Relaxed structures: Fm-3m Ni(110) on P-62m NaO(10-10)

3 cells of Ni(110) on 1 of NaO(10-10), with [1-1-2] along [0001]; the film is strained by +3.6% and +1.6% in the plane and −2.9% along its normal. The learned potential PET-MAD placed the film on the substrate, for up to three pairs of terminations. DFT then relaxed up to 6 Å on each side of the interface, with the rest of the substrate held and the rest of the film rigid, and the same atoms of each slab alone.

The interface (Na24Ni30O24), relaxed in r2SCAN+rVV10:
78
Lattice="4.4 0 0 0 6.1055 0 0 0 46.08" pbc="T T F"
Na 2.2 4.462 7.028
O 0.749 6.067 7.228
O 3.641 6.073 7.243
Na 4.399 2.004 7.273
O 1.435 3.062 8.796
O 2.958 3.068 8.792
Na 2.196 0.82 8.875
Na 4.399 4.878 8.957
Na 4.399 2.133 10.46
O 0.767 0.012 10.676
O 3.633 0.009 10.68
Na 2.2 4.172 10.82
Na 2.2 1.117 12.242
O 0.772 3.053 12.414
O 3.628 3.053 12.414
Na 0 5.189 12.59
O 1.438 0 14.177
O 2.962 0 14.177
Na 0 1.832 14.177
Na 2.2 3.872 14.177
Na 0 5.189 15.764
O 0.772 3.053 15.939
O 3.628 3.053 15.939
Na 2.2 1.117 16.111
Na 2.2 4.17 17.53
O 0.772 0 17.702
O 3.628 0 17.702
Na 0 2.137 17.877
Na 2.2 0.819 19.464
O 1.438 3.053 19.464
O 2.962 3.053 19.464
Na 0 4.885 19.464
Na 0 2.137 21.051
O 0.772 0 21.227
O 3.628 0 21.227
Na 2.2 4.17 21.399
Na 2.215 1.126 22.774
O 0.774 3.043 23.02
O 3.641 3.042 23.031
Na 0.011 5.189 23.134
O 1.47 0.001 24.607
O 2.983 6.088 24.636
Na 2.208 3.969 24.685
Na 0.024 1.745 24.756
Na 0.07 5.176 26.386
Na 2.215 1.21 26.495
O 1.866 3.77 26.881
O 0.029 1.56 26.967
Ni 0.855 2.792 28.225
Ni 2.384 4.73 28.366
Ni 3.917 0.729 28.497
Ni 1.73 0.714 29.564
Ni 3.129 2.759 29.608
Ni 0.173 4.795 29.56
Ni 0.938 2.76 30.713
Ni 3.888 0.724 30.816
Ni 2.404 4.806 30.761
Ni 1.676 0.733 31.981
Ni 3.138 2.771 31.986
Ni 0.216 4.798 31.974
Ni 3.88 0.733 33.205
Ni 0.945 2.77 33.168
Ni 2.417 4.806 33.189
Ni 1.683 0.736 34.394
Ni 3.15 2.771 34.394
Ni 0.216 4.806 34.394
Ni 3.883 0.736 35.586
Ni 0.95 2.771 35.586
Ni 2.416 4.806 35.586
Ni 1.683 0.736 36.777
Ni 3.15 2.771 36.777
Ni 0.216 4.806 36.777
Ni 3.883 0.736 37.969
Ni 0.95 2.771 37.969
Ni 2.416 4.806 37.969
Ni 1.683 0.736 39.16
Ni 3.15 2.771 39.16
Ni 0.216 4.806 39.16

The strained slab of Fm-3m Ni(110) alone (Ni30), relaxed in r2SCAN+rVV10:
30
Lattice="4.4 0 0 0 6.1055 0 0 0 24" pbc="T T F"
Ni 3.884 0.742 6.674
Ni 0.95 2.777 6.674
Ni 2.417 4.813 6.674
Ni 1.683 0.742 7.749
Ni 3.15 2.777 7.749
Ni 0.217 4.813 7.749
Ni 3.883 0.742 8.98
Ni 0.95 2.777 8.98
Ni 2.417 4.813 8.98
Ni 1.683 0.742 10.187
Ni 3.15 2.777 10.187
Ni 0.217 4.813 10.187
Ni 3.883 0.742 11.392
Ni 0.95 2.777 11.392
Ni 2.417 4.813 11.392
Ni 1.683 0.742 12.596
Ni 3.15 2.777 12.596
Ni 0.217 4.813 12.596
Ni 3.883 0.742 13.787
Ni 0.95 2.777 13.787
Ni 2.417 4.813 13.787
Ni 1.683 0.742 14.979
Ni 3.15 2.777 14.979
Ni 0.217 4.813 14.979
Ni 3.883 0.742 16.17
Ni 0.95 2.777 16.17
Ni 2.417 4.813 16.17
Ni 1.683 0.742 17.362
Ni 3.15 2.777 17.362
Ni 0.217 4.813 17.362
